Relaxed structures from a DFT study of a neutral As atom on Si's site in H-covered Si(001)-2×1, strained by −1.5% in its plane

They can include metastable forms and reference structures, such as a clean host or a free molecule. Learned potentials proposed many of the starting structures, and made any amorphous part.

A slab (AsH48Si223), relaxed in r2SCAN+rVV10 with the first 64 atoms held:
272
Lattice="15.1441 0 0 0 15.1441 0 0 0 32.5" pbc="T T F"
H 1.122 1.893 6
H 2.664 1.893 6
H 4.908 1.893 6
H 6.45 1.893 6
H 8.694 1.893 6
H 10.236 1.893 6
H 12.48 1.893 6
H 14.022 1.893 6
H 1.122 5.679 6
H 2.664 5.679 6
H 4.908 5.679 6
H 6.45 5.679 6
H 8.694 5.679 6
H 10.236 5.679 6
H 12.48 5.679 6
H 14.022 5.679 6
H 1.122 9.465 6
H 2.664 9.465 6
H 4.908 9.465 6
H 6.45 9.465 6
H 8.694 9.465 6
H 10.236 9.465 6
H 12.48 9.465 6
H 14.022 9.465 6
H 1.122 13.251 6
H 2.664 13.251 6
H 4.908 13.251 6
H 6.45 13.251 6
H 8.694 13.251 6
H 10.236 13.251 6
H 12.48 13.251 6
H 14.022 13.251 6
Si 0 1.893 6.98
Si 3.786 1.893 6.98
Si 7.572 1.893 6.98
Si 11.358 1.893 6.98
Si 0 5.679 6.98
Si 3.786 5.679 6.98
Si 7.572 5.679 6.98
Si 11.358 5.679 6.98
Si 0 9.465 6.98
Si 3.786 9.465 6.98
Si 7.572 9.465 6.98
Si 11.358 9.465 6.98
Si 0 13.251 6.98
Si 3.786 13.251 6.98
Si 7.572 13.251 6.98
Si 11.358 13.251 6.98
Si 0 0 8.354
Si 3.786 0 8.354
Si 7.572 0 8.354
Si 11.358 0 8.354
Si 0 3.786 8.354
Si 3.786 3.786 8.354
Si 7.572 3.786 8.354
Si 11.358 3.786 8.354
Si 0 7.572 8.354
Si 3.786 7.572 8.354
Si 7.572 7.572 8.354
Si 11.358 7.572 8.354
Si 0 11.358 8.354
Si 3.786 11.358 8.354
Si 7.572 11.358 8.354
Si 11.358 11.358 8.354
Si 1.893 0.001 9.724
Si 5.679 0 9.728
Si 9.465 -0.001 9.723
Si 13.251 -0.001 9.729
Si 1.893 3.786 9.723
Si 5.679 3.786 9.728
Si 9.465 3.785 9.722
Si 13.251 3.785 9.729
Si 1.893 7.573 9.723
Si 5.679 7.573 9.728
Si 9.465 7.573 9.722
Si 13.251 7.572 9.729
Si 1.893 11.358 9.724
Si 5.679 11.359 9.728
Si 9.465 11.359 9.723
Si 13.251 11.357 9.729
Si 1.894 1.895 11.097
Si 5.679 1.893 11.104
Si 9.467 1.892 11.093
Si 13.252 1.893 11.105
Si 1.892 5.679 11.095
Si 5.678 5.679 11.103
Si 9.466 5.679 11.092
Si 13.252 5.679 11.105
Si 1.892 9.465 11.096
Si 5.677 9.466 11.104
Si 9.465 9.466 11.093
Si 13.25 9.464 11.106
Si 1.892 13.252 11.095
Si 5.678 13.252 11.106
Si 9.465 13.251 11.095
Si 13.251 13.251 11.105
Si 0.007 1.893 12.475
Si 3.782 1.893 12.476
Si 7.579 1.889 12.471
Si 11.353 1.89 12.474
Si 0.006 5.68 12.475
Si 3.78 5.68 12.473
Si 7.578 5.68 12.469
Si 11.351 5.678 12.473
Si 0.005 9.467 12.475
Si 3.78 9.467 12.476
Si 7.577 9.471 12.471
Si 11.349 9.466 12.475
Si 11.352 13.25 12.473
Si 0.006 13.252 12.474
Si 3.779 13.252 12.474
Si 7.578 13.252 12.473
Si 0.011 0 13.849
Si 3.773 0 13.849
Si 7.583 0 13.849
Si 0.011 3.787 13.848
Si 7.584 3.786 13.839
Si 11.354 3.786 13.846
Si 0.01 7.573 13.848
Si 3.769 7.57 13.849
Si 7.582 7.574 13.839
Si 11.351 7.569 13.849
Si 0.01 11.359 13.849
Si 3.772 11.36 13.849
Si 7.582 11.36 13.849
Si 11.348 11.358 13.849
Si 11.349 15.142 13.849
Si 3.772 3.79 13.851
Si 1.892 0 15.246
Si 13.252 -0.001 15.203
Si 1.892 3.785 15.247
Si 5.686 3.772 15.198
Si 9.462 3.766 15.235
Si 13.253 3.784 15.204
Si 1.89 7.576 15.248
Si 5.683 7.591 15.195
Si 9.459 7.589 15.238
Si 13.251 7.575 15.205
Si 1.891 11.361 15.247
Si 5.677 11.364 15.2
Si 9.464 11.362 15.243
Si 13.251 11.36 15.203
Si 5.678 15.142 15.2
Si 9.466 15.139 15.243
Si 5.625 5.683 16.536
Si 1.89 1.893 16.631
Si 5.67 1.887 16.571
Si 9.473 1.885 16.63
Si 13.254 1.891 16.569
Si 1.889 5.68 16.625
Si 9.52 5.675 16.587
Si 13.251 5.679 16.565
Si 1.888 9.469 16.631
Si 5.669 9.474 16.57
Si 9.471 9.473 16.632
Si 13.252 9.468 16.57
Si 1.89 13.253 16.632
Si 5.675 13.253 16.571
Si 9.466 13.25 16.632
Si 13.251 13.252 16.57
Si 3.812 1.892 17.977
Si 7.54 1.882 17.96
Si 11.395 1.89 17.976
Si 15.111 1.891 17.978
Si 3.805 5.684 17.993
As 7.541 5.679 17.976
Si 11.4 5.68 17.992
Si 15.11 5.679 17.981
Si 3.811 9.473 17.977
Si 7.537 9.476 17.961
Si 11.393 9.472 17.976
Si 15.11 9.467 17.979
Si 3.814 13.255 17.975
Si 7.538 13.251 17.971
Si 11.391 13.253 17.975
Si 15.111 13.251 17.977
Si 3.829 0.001 19.353
Si 11.407 -0.001 19.353
Si 7.53 3.733 19.389
Si 3.825 3.783 19.352
Si 11.414 3.78 19.353
Si 15.097 3.784 19.352
Si 3.823 7.584 19.354
Si 7.523 7.625 19.391
Si 11.413 7.582 19.352
Si 15.094 7.573 19.352
Si 3.828 11.365 19.353
Si 7.522 11.359 19.357
Si 11.406 11.363 19.354
Si 15.094 11.359 19.352
Si 7.523 15.143 19.356
Si 15.096 15.143 19.352
Si 1.89 0.002 20.635
Si 9.466 -0.001 20.631
Si 1.888 3.789 20.637
Si 9.484 3.793 20.642
Si 1.886 7.575 20.639
Si 9.48 7.566 20.64
Si 1.889 11.361 20.634
Si 9.465 11.36 20.631
Si 5.675 0.002 20.817
Si 13.252 0 20.82
Si 5.662 3.796 20.825
Si 13.256 3.786 20.823
Si 5.659 7.57 20.828
Si 13.254 7.573 20.823
Si 5.674 11.361 20.818
Si 13.251 11.36 20.82
Si 1.89 1.894 21.976
Si 9.459 1.889 21.974
Si 1.89 5.682 21.977
Si 9.463 5.68 21.986
Si 1.887 9.47 21.977
Si 9.457 9.469 21.973
Si 1.89 13.254 21.976
Si 9.463 13.252 21.975
Si 5.678 1.893 22.227
Si 13.252 1.892 22.229
Si 5.674 5.682 22.239
Si 13.251 5.68 22.23
Si 5.675 9.472 22.23
Si 13.25 9.468 22.229
Si 5.676 13.253 22.228
Si 13.251 13.253 22.23
Si 0.102 1.897 23.485
Si 3.681 1.897 23.481
Si 7.671 1.897 23.482
Si 11.253 1.894 23.479
Si 0.101 5.683 23.487
Si 3.676 5.681 23.488
Si 7.672 5.682 23.489
Si 11.258 5.678 23.488
Si 0.099 9.47 23.487
Si 3.678 9.466 23.483
Si 7.671 9.467 23.482
Si 11.252 9.462 23.478
Si 0.102 13.256 23.486
Si 3.681 13.252 23.482
Si 7.672 13.254 23.48
Si 11.254 13.251 23.482
Si 0.696 0.004 24.727
Si 3.095 0.002 24.725
Si 8.262 0.002 24.724
Si 10.66 0 24.722
Si 0.692 3.789 24.729
Si 3.091 3.786 24.73
Si 8.263 3.787 24.729
Si 10.662 3.784 24.727
Si 0.69 7.577 24.729
Si 3.089 7.576 24.73
Si 8.263 7.577 24.728
Si 10.662 7.573 24.727
Si 0.692 11.363 24.729
Si 3.091 11.36 24.727
Si 8.262 11.361 24.724
Si 10.66 11.356 24.721
H 0.139 0.008 26.112
H 3.658 0.003 26.107
H 7.7 0.007 26.107
H 11.221 0.005 26.106
H 0.133 3.789 26.113
H 3.654 3.785 26.112
H 7.701 3.789 26.111
H 11.222 3.78 26.11
H 0.131 7.576 26.113
H 3.651 7.575 26.112
H 7.701 7.577 26.111
H 11.222 7.574 26.11
H 11.223 11.347 26.104
H 0.134 11.363 26.113
H 3.655 11.356 26.109
H 7.701 11.358 26.107

A slab (AsH48Si223), relaxed in r2SCAN+rVV10 with the first 64 atoms held:
272
Lattice="15.1441 0 0 0 15.1441 0 0 0 32.5" pbc="T T F"
H 1.122 1.893 6
H 2.664 1.893 6
H 4.908 1.893 6
H 6.45 1.893 6
H 8.694 1.893 6
H 10.236 1.893 6
H 12.48 1.893 6
H 14.022 1.893 6
H 1.122 5.679 6
H 2.664 5.679 6
H 4.908 5.679 6
H 6.45 5.679 6
H 8.694 5.679 6
H 10.236 5.679 6
H 12.48 5.679 6
H 14.022 5.679 6
H 1.122 9.465 6
H 2.664 9.465 6
H 4.908 9.465 6
H 6.45 9.465 6
H 8.694 9.465 6
H 10.236 9.465 6
H 12.48 9.465 6
H 14.022 9.465 6
H 1.122 13.251 6
H 2.664 13.251 6
H 4.908 13.251 6
H 6.45 13.251 6
H 8.694 13.251 6
H 10.236 13.251 6
H 12.48 13.251 6
H 14.022 13.251 6
Si 0 1.893 6.98
Si 3.786 1.893 6.98
Si 7.572 1.893 6.98
Si 11.358 1.893 6.98
Si 0 5.679 6.98
Si 3.786 5.679 6.98
Si 7.572 5.679 6.98
Si 11.358 5.679 6.98
Si 0 9.465 6.98
Si 3.786 9.465 6.98
Si 7.572 9.465 6.98
Si 11.358 9.465 6.98
Si 0 13.251 6.98
Si 3.786 13.251 6.98
Si 7.572 13.251 6.98
Si 11.358 13.251 6.98
Si 0 0 8.354
Si 3.786 0 8.354
Si 7.572 0 8.354
Si 11.358 0 8.354
Si 0 3.786 8.354
Si 3.786 3.786 8.354
Si 7.572 3.786 8.354
Si 11.358 3.786 8.354
Si 0 7.572 8.354
Si 3.786 7.572 8.354
Si 7.572 7.572 8.354
Si 11.358 7.572 8.354
Si 0 11.358 8.354
Si 3.786 11.358 8.354
Si 7.572 11.358 8.354
Si 11.358 11.358 8.354
Si 1.893 0 9.723
Si 5.679 0.001 9.728
Si 9.465 -0.001 9.722
Si 13.251 -0.001 9.728
Si 1.893 3.784 9.723
Si 5.681 3.782 9.73
Si 9.463 3.78 9.723
Si 13.252 3.783 9.729
Si 1.893 7.573 9.724
Si 5.679 7.573 9.725
Si 9.465 7.571 9.719
Si 13.251 7.571 9.73
Si 1.893 11.361 9.723
Si 5.681 11.365 9.728
Si 9.463 11.362 9.725
Si 13.251 11.359 9.729
Si 1.892 1.892 11.096
Si 5.677 1.892 11.109
Si 9.468 1.891 11.099
Si 13.253 1.891 11.107
Si 1.89 5.679 11.094
Si 5.663 5.684 11.103
Si 9.484 5.681 11.09
Si 13.256 5.677 11.104
Si 1.888 9.467 11.093
Si 5.66 9.464 11.1
Si 9.481 9.46 11.093
Si 13.254 9.465 11.105
Si 1.892 13.253 11.096
Si 5.676 13.254 11.109
Si 9.468 13.252 11.099
Si 13.252 13.252 11.107
Si 7.581 5.625 12.441
Si 7.574 9.52 12.441
Si 0.007 1.892 12.477
Si 3.778 1.891 12.476
Si 7.579 1.892 12.473
Si 11.355 1.889 12.477
Si 0.008 5.677 12.478
Si 3.772 5.672 12.479
Si 11.361 5.67 12.478
Si 0.005 9.467 12.478
Si 3.771 9.474 12.478
Si 11.36 9.471 12.479
Si 0.007 13.252 12.477
Si 3.777 13.254 12.477
Si 7.578 13.253 12.473
Si 11.354 13.253 12.477
Si 0.012 7.572 13.847
Si 3.765 7.573 13.837
Si 11.359 7.57 13.838
Si 0.012 0 13.852
Si 3.774 0 13.854
Si 7.584 0 13.857
Si 11.349 -0.001 13.854
Si 0.012 3.784 13.851
Si 3.771 3.781 13.853
Si 7.585 3.775 13.87
Si 11.353 3.779 13.854
As 7.583 7.573 13.852
Si 0.011 11.36 13.851
Si 3.77 11.364 13.853
Si 7.582 11.37 13.87
Si 11.352 11.362 13.853
Si 5.677 0.001 15.206
Si 13.253 -0.001 15.206
Si 5.673 3.779 15.207
Si 13.256 3.783 15.208
Si 5.626 7.576 15.247
Si 13.254 7.572 15.212
Si 5.671 11.367 15.208
Si 13.254 11.36 15.208
Si 1.892 0 15.251
Si 1.891 3.784 15.252
Si 9.474 3.777 15.253
Si 1.893 7.572 15.256
Si 9.521 7.567 15.291
Si 1.89 11.361 15.252
Si 9.472 11.365 15.252
Si 9.468 15.142 15.25
Si 1.893 1.892 16.636
Si 5.68 1.89 16.578
Si 9.468 1.887 16.64
Si 13.254 1.891 16.574
Si 1.894 5.677 16.635
Si 5.688 5.663 16.581
Si 9.463 5.659 16.647
Si 13.254 5.676 16.573
Si 1.892 9.468 16.634
Si 5.684 9.485 16.584
Si 9.459 9.48 16.643
Si 13.252 9.467 16.573
Si 1.892 13.253 16.636
Si 5.678 13.257 16.578
Si 9.465 13.254 16.64
Si 13.252 13.252 16.574
Si 3.818 1.894 17.98
Si 7.541 1.891 17.981
Si 11.394 1.891 17.98
Si 15.113 1.891 17.98
Si 3.817 5.683 17.979
Si 7.542 5.676 17.991
Si 11.398 5.681 17.981
Si 15.114 5.677 17.98
Si 3.813 9.464 17.982
Si 7.54 9.465 17.991
Si 11.394 9.462 17.978
Si 15.112 9.464 17.98
Si 3.816 13.254 17.981
Si 7.54 13.251 17.981
Si 11.393 13.252 17.98
Si 15.112 13.25 17.98
Si 3.834 0.002 19.357
Si 7.525 -0.001 19.358
Si 11.407 0 19.356
Si 15.098 -0.001 19.355
Si 3.838 3.787 19.354
Si 7.527 3.78 19.361
Si 11.407 3.785 19.355
Si 15.098 3.784 19.354
Si 3.836 7.573 19.357
Si 7.525 7.571 19.362
Si 11.406 7.572 19.356
Si 15.098 7.571 19.354
Si 3.835 11.361 19.355
Si 7.524 11.362 19.36
Si 11.404 11.359 19.354
Si 15.097 11.357 19.354
Si 1.893 0 20.635
Si 9.467 -0.001 20.636
Si 1.895 3.788 20.633
Si 9.469 3.785 20.637
Si 1.894 7.572 20.635
Si 9.467 7.571 20.639
Si 1.893 11.358 20.634
Si 9.466 11.358 20.637
Si 5.679 0 20.823
Si 13.253 -0.001 20.822
Si 5.68 3.786 20.825
Si 13.253 3.786 20.821
Si 5.679 7.572 20.826
Si 13.253 7.571 20.822
Si 5.678 11.358 20.825
Si 13.251 11.356 20.82
Si 1.895 1.894 21.974
Si 9.468 1.891 21.977
Si 1.895 5.679 21.975
Si 9.467 5.678 21.977
Si 1.895 9.465 21.975
Si 9.465 9.465 21.977
Si 1.894 13.251 21.975
Si 9.466 13.251 21.977
Si 5.68 1.892 22.232
Si 13.253 1.892 22.229
Si 5.681 5.678 22.233
Si 13.252 5.678 22.229
Si 5.68 9.466 22.233
Si 13.252 9.464 22.23
Si 13.252 13.249 22.228
Si 5.679 13.252 22.232
Si 0.105 1.895 23.481
Si 3.683 1.892 23.483
Si 7.677 1.893 23.484
Si 11.258 1.891 23.484
Si 0.104 5.68 23.481
Si 3.683 5.678 23.484
Si 7.677 5.679 23.485
Si 11.257 5.678 23.484
Si 0.104 9.466 23.482
Si 3.683 9.464 23.484
Si 7.676 9.466 23.485
Si 11.256 9.464 23.483
Si 3.683 13.25 23.483
Si 11.257 13.249 23.483
Si 0.104 13.251 23.481
Si 7.676 13.252 23.484
Si 0.693 0.001 24.724
Si 3.092 -0.001 24.726
Si 8.268 0 24.727
Si 0.694 3.787 24.725
Si 3.093 3.785 24.727
Si 8.268 3.786 24.727
Si 10.667 3.784 24.726
Si 0.694 7.572 24.725
Si 3.093 7.571 24.727
Si 8.267 7.572 24.727
Si 10.666 7.571 24.726
Si 0.694 11.358 24.725
Si 3.093 11.357 24.727
Si 8.267 11.359 24.727
Si 10.666 11.357 24.726
Si 10.667 15.142 24.726
H 0.131 0.003 26.107
H 3.651 -0.001 26.11
H 7.708 0.001 26.111
H 0.132 3.788 26.108
H 3.653 3.785 26.11
H 7.708 3.786 26.111
H 11.228 3.784 26.11
H 0.132 7.573 26.108
H 3.653 7.571 26.11
H 7.707 7.572 26.111
H 11.227 7.571 26.11
H 0.132 11.358 26.108
H 3.653 11.356 26.11
H 7.707 11.359 26.111
H 11.227 11.355 26.11
H 11.228 15.14 26.11

A slab (AsH47Si223), relaxed in r2SCAN+rVV10 with the first 64 atoms held:
271
Lattice="15.1441 0 0 0 15.1441 0 0 0 32.5" pbc="T T F"
H 1.122 1.893 6
H 2.664 1.893 6
H 4.908 1.893 6
H 6.45 1.893 6
H 8.694 1.893 6
H 10.236 1.893 6
H 12.48 1.893 6
H 14.022 1.893 6
H 1.122 5.679 6
H 2.664 5.679 6
H 4.908 5.679 6
H 6.45 5.679 6
H 8.694 5.679 6
H 10.236 5.679 6
H 12.48 5.679 6
H 14.022 5.679 6
H 1.122 9.465 6
H 2.664 9.465 6
H 4.908 9.465 6
H 6.45 9.465 6
H 8.694 9.465 6
H 10.236 9.465 6
H 12.48 9.465 6
H 14.022 9.465 6
H 1.122 13.251 6
H 2.664 13.251 6
H 4.908 13.251 6
H 6.45 13.251 6
H 8.694 13.251 6
H 10.236 13.251 6
H 12.48 13.251 6
H 14.022 13.251 6
Si 0 1.893 6.98
Si 3.786 1.893 6.98
Si 7.572 1.893 6.98
Si 11.358 1.893 6.98
Si 0 5.679 6.98
Si 3.786 5.679 6.98
Si 7.572 5.679 6.98
Si 11.358 5.679 6.98
Si 0 9.465 6.98
Si 3.786 9.465 6.98
Si 7.572 9.465 6.98
Si 11.358 9.465 6.98
Si 0 13.251 6.98
Si 3.786 13.251 6.98
Si 7.572 13.251 6.98
Si 11.358 13.251 6.98
Si 0 0 8.354
Si 3.786 0 8.354
Si 7.572 0 8.354
Si 11.358 0 8.354
Si 0 3.786 8.354
Si 3.786 3.786 8.354
Si 7.572 3.786 8.354
Si 11.358 3.786 8.354
Si 0 7.572 8.354
Si 3.786 7.572 8.354
Si 7.572 7.572 8.354
Si 11.358 7.572 8.354
Si 0 11.358 8.354
Si 3.786 11.358 8.354
Si 7.572 11.358 8.354
Si 11.358 11.358 8.354
Si 1.893 0 9.723
Si 5.679 0 9.729
Si 9.465 0 9.723
Si 13.251 0 9.729
Si 1.893 3.786 9.723
Si 5.679 3.786 9.729
Si 9.465 3.786 9.723
Si 13.251 3.786 9.729
Si 1.893 7.572 9.723
Si 5.679 7.572 9.729
Si 9.465 7.572 9.723
Si 13.251 7.572 9.729
Si 1.893 11.358 9.723
Si 5.679 11.358 9.729
Si 9.465 11.358 9.723
Si 13.251 11.358 9.729
Si 1.893 1.893 11.093
Si 5.679 1.893 11.106
Si 9.465 1.893 11.094
Si 13.251 1.892 11.105
Si 1.893 5.679 11.093
Si 5.679 5.679 11.105
Si 9.465 5.679 11.094
Si 13.251 5.679 11.105
Si 1.893 9.465 11.093
Si 5.679 9.465 11.105
Si 9.465 9.465 11.094
Si 13.251 9.465 11.105
Si 1.893 13.251 11.093
Si 5.679 13.251 11.106
Si 9.465 13.251 11.094
Si 13.251 13.252 11.106
Si 0.008 1.892 12.473
Si 3.778 1.893 12.473
Si 7.579 1.892 12.474
Si 11.351 1.893 12.473
Si 0.007 5.678 12.473
Si 3.779 5.679 12.473
Si 7.579 5.679 12.473
Si 11.351 5.679 12.473
Si 0.007 9.465 12.473
Si 3.779 9.466 12.473
Si 7.579 9.465 12.473
Si 11.351 9.466 12.473
Si 0.008 13.252 12.473
Si 3.778 13.252 12.473
Si 7.579 13.251 12.473
Si 11.351 13.252 12.473
Si 0.014 0 13.849
Si 3.773 0 13.848
Si 7.583 0 13.849
Si 11.347 0 13.848
Si 0.012 3.785 13.847
Si 3.774 3.786 13.847
Si 7.583 3.785 13.847
Si 11.347 3.786 13.847
Si 0.012 7.572 13.847
Si 3.774 7.572 13.847
Si 7.583 7.572 13.847
Si 11.347 7.572 13.847
Si 0.012 11.359 13.847
Si 3.774 11.359 13.848
Si 7.583 11.358 13.847
Si 11.347 11.359 13.847
Si 1.894 0 15.25
Si 5.677 0 15.199
Si 9.465 0 15.245
Si 13.253 0 15.199
Si 1.893 3.785 15.245
Si 5.678 3.785 15.199
Si 9.465 3.785 15.243
Si 13.252 3.784 15.198
Si 1.893 7.572 15.245
Si 5.678 7.572 15.199
Si 9.465 7.572 15.243
Si 13.252 7.572 15.198
Si 1.892 11.359 15.245
Si 5.678 11.359 15.199
Si 9.465 11.359 15.243
Si 13.252 11.36 15.198
Si 1.894 1.895 16.633
Si 5.677 1.893 16.565
Si 9.465 1.893 16.628
Si 13.253 1.892 16.565
Si 1.893 5.678 16.628
Si 5.677 5.679 16.563
Si 9.465 5.678 16.626
Si 13.254 5.678 16.562
Si 1.893 9.466 16.628
Si 5.677 9.466 16.563
Si 9.465 9.466 16.626
Si 13.253 9.466 16.562
Si 1.894 13.249 16.633
Si 5.677 13.252 16.565
Si 9.465 13.251 16.629
Si 13.253 13.252 16.565
Si 3.821 1.896 17.976
Si 7.537 1.892 17.969
Si 11.392 1.89 17.969
Si 15.111 1.894 17.974
Si 3.818 5.678 17.971
Si 7.538 5.678 17.967
Si 11.393 5.676 17.965
Si 15.111 5.679 17.971
Si 3.818 9.466 17.971
Si 7.538 9.467 17.967
Si 11.393 9.468 17.965
Si 15.111 9.466 17.971
Si 3.821 13.248 17.976
Si 7.537 13.253 17.969
Si 11.392 13.253 17.969
Si 15.111 13.25 17.974
Si 3.833 0 19.347
Si 7.522 0 19.346
Si 11.404 0 19.347
Si 15.094 0 19.348
Si 7.521 3.785 19.342
Si 11.41 3.784 19.341
Si 15.096 3.788 19.349
Si 3.831 7.572 19.342
Si 7.521 7.572 19.339
Si 11.413 7.572 19.333
Si 15.097 7.572 19.346
Si 7.521 11.359 19.342
Si 11.409 11.36 19.342
Si 15.095 11.356 19.349
Si 3.838 3.791 19.353
Si 3.838 11.354 19.353
Si 1.892 0 20.626
Si 9.462 0 20.626
Si 1.894 3.788 20.627
Si 9.465 3.778 20.612
Si 1.893 7.572 20.626
Si 9.471 7.572 20.602
Si 1.893 11.357 20.627
Si 9.465 11.366 20.613
Si 5.678 0 20.812
Si 13.249 0 20.815
Si 5.686 3.794 20.822
Si 13.249 3.788 20.816
Si 5.675 7.572 20.806
Si 13.249 7.572 20.809
Si 5.686 11.351 20.822
Si 13.248 11.356 20.816
Si 9.47 5.679 21.936
Si 9.47 9.465 21.936
Si 1.891 1.893 21.966
Si 9.462 1.894 21.964
Si 1.893 5.68 21.968
Si 1.893 9.464 21.968
Si 9.462 13.25 21.965
Si 1.891 13.251 21.966
Si 5.678 1.894 22.221
Si 13.248 1.894 22.223
Si 5.687 5.694 22.231
Si 13.245 5.685 22.224
Si 5.687 9.45 22.231
Si 13.245 9.459 22.224
Si 13.248 13.25 22.223
Si 5.678 13.25 22.22
Si 0.102 1.894 23.473
Si 3.681 1.894 23.473
Si 7.672 1.904 23.472
Si 11.25 1.895 23.474
Si 0.1 5.68 23.474
Si 3.684 5.683 23.477
Si 7.708 5.728 23.454
Si 11.235 5.678 23.463
Si 7.707 9.416 23.454
Si 0.1 9.464 23.474
Si 3.684 9.461 23.477
Si 11.235 9.467 23.463
Si 7.672 13.241 23.472
Si 11.25 13.249 23.475
Si 0.102 13.25 23.473
Si 3.681 13.251 23.472
Si 0.693 0 24.716
Si 3.092 0 24.715
Si 8.26 0 24.713
Si 10.659 0 24.714
Si 0.693 3.787 24.716
Si 3.093 3.787 24.716
Si 8.253 3.816 24.704
Si 10.652 3.789 24.713
Si 0.688 7.572 24.719
Si 3.086 7.572 24.723
Si 10.581 7.572 24.673
Si 8.253 11.329 24.704
Si 0.693 11.357 24.715
Si 3.093 11.357 24.716
Si 10.651 11.355 24.713
As 8.144 7.572 24.922
H 0.133 0 26.1
H 3.652 0 26.099
H 7.701 0 26.097
H 11.218 0 26.098
H 0.134 3.787 26.1
H 3.651 3.784 26.1
H 7.687 3.822 26.086
H 11.215 3.801 26.095
H 0.124 7.572 26.102
H 3.647 7.573 26.106
H 11.109 7.573 26.069
H 7.687 11.322 26.086
H 11.215 11.342 26.095
H 0.135 11.357 26.1
H 3.651 11.36 26.1
